Relaxed crystal structures

NaGe6As6 (C2/m), relaxed in r2SCAN+rVV10:
{"group": "C2/m", "cell": {"a": 22.034, "b": 3.797, "c": 7.305, "beta": 93.73}, "sites": [["Na", "2a", 0, 0, 0], ["Ge", "4i", 0.0538, 0, 0.4713], ["Ge", "4i", 0.3194, 0, 0.3262], ["Ge", "4i", 0.3176, 0, 0.6703], ["As", "4i", 0.1169, 0, 0.7651], ["As", "4i", 0.2199, 0, 0.1508], ["As", "4i", 0.4284, 0, 0.7343]]}

NaAl6Ge (Cmcm), relaxed in r2SCAN+rVV10:
{"group": "Cmcm", "cell": {"a": 4.036, "b": 34.994, "c": 4.002}, "sites": [["Al", "4c", 0, 0.0282, 0.25], ["Al", "4c", 0, 0.4716, 0.25], ["Al", "4c", 0, 0.5833, 0.25], ["Al", "4c", 0, 0.9134, 0.25], ["Al", "4c", 0, 0.1424, 0.25], ["Al", "4c", 0, 0.3578, 0.25], ["Ge", "4c", 0, 0.69, 0.25], ["Na", "4c", 0, 0.7797, 0.25]]}

NaGa5Ge (P4/nmm), relaxed in r2SCAN+rVV10:
{"group": "P4/nmm", "origin": 2, "cell": {"a": 4.095, "c": 15.91}, "sites": [["Ga", "2a", 0.75, 0.25, 0], ["Ga", "2c", 0.25, 0.25, 0.1214], ["Ga", "2c", 0.25, 0.25, 0.8548], ["Ga", "4f", 0.75, 0.25, 0.265], ["Ge", "2c", 0.25, 0.25, 0.3701], ["Na", "2c", 0.25, 0.25, 0.5665]]}

NaAg5As (P4/nmm), relaxed in r2SCAN+rVV10:
{"group": "P4/nmm", "origin": 2, "cell": {"a": 4.245, "c": 14.611}, "sites": [["Ag", "2a", 0.75, 0.25, 0], ["Ag", "2c", 0.25, 0.25, 0.1317], ["Ag", "2c", 0.25, 0.25, 0.8714], ["Ag", "4f", 0.75, 0.25, 0.2626], ["As", "2c", 0.25, 0.25, 0.3695], ["Na", "2c", 0.25, 0.25, 0.5746]]}

NaAl5Ge (I4/mmm), relaxed in r2SCAN+rVV10:
{"group": "I4/mmm", "cell": {"a": 4.013, "c": 31.148}, "sites": [["Al", "4c", 0, 0.5, 0], ["Al", "4e", 0, 0, 0.0623], ["Al", "4e", 0, 0, 0.4345], ["Al", "8g", 0, 0.5, 0.1285], ["Ge", "4e", 0, 0, 0.1824], ["Na", "4e", 0, 0, 0.2831]]}

NaMg5As (P4/nmm), relaxed in r2SCAN+rVV10:
{"group": "P4/nmm", "origin": 2, "cell": {"a": 4.361, "c": 16.676}, "sites": [["Mg", "2a", 0.75, 0.25, 0], ["Mg", "2c", 0.25, 0.25, 0.1374], ["Mg", "2c", 0.25, 0.25, 0.8573], ["Mg", "4f", 0.75, 0.25, 0.2826], ["As", "2c", 0.25, 0.25, 0.3796], ["Na", "2c", 0.25, 0.25, 0.5582]]}

NaAl5Ge (P4/nmm), relaxed in PBEsol:
{"group": "P4/nmm", "origin": 2, "cell": {"a": 4.019, "c": 15.734}, "sites": [["Al", "2a", 0.75, 0.25, 0], ["Al", "2c", 0.25, 0.25, 0.1246], ["Al", "2c", 0.25, 0.25, 0.8681], ["Al", "4f", 0.75, 0.25, 0.2578], ["Ge", "2c", 0.25, 0.25, 0.3655], ["Na", "2c", 0.25, 0.25, 0.5656]]}

NaAl5Ge (Amm2), relaxed in r2SCAN+rVV10:
{"group": "Amm2", "cell": {"a": 4.063, "b": 4.2, "c": 15.419}, "sites": [["Al", "2a", 0, 0, 0.9365], ["Al", "2b", 0.5, 0, 0.4471], ["Al", "2b", 0.5, 0, 0.0644], ["Al", "2a", 0, 0, 0.5695], ["Al", "2a", 0, 0, 0.3341], ["Ge", "2a", 0, 0, 0.1709], ["Na", "2b", 0.5, 0, 0.7498]]}

NaAl5Ge (Cmcm), relaxed in r2SCAN+rVV10:
{"group": "Cmcm", "cell": {"a": 3.957, "b": 35.994, "c": 3.9}, "sites": [["Al", "4c", 0, 0.0286, 0.25], ["Al", "4c", 0, 0.4712, 0.25], ["Al", "4c", 0, 0.9145, 0.25], ["Al", "4c", 0, 0.5855, 0.25], ["Al", "4c", 0, 0.7505, 0.25], ["Na", "4c", 0, 0.163, 0.25], ["Ge", "4c", 0, 0.2969, 0.25]]}
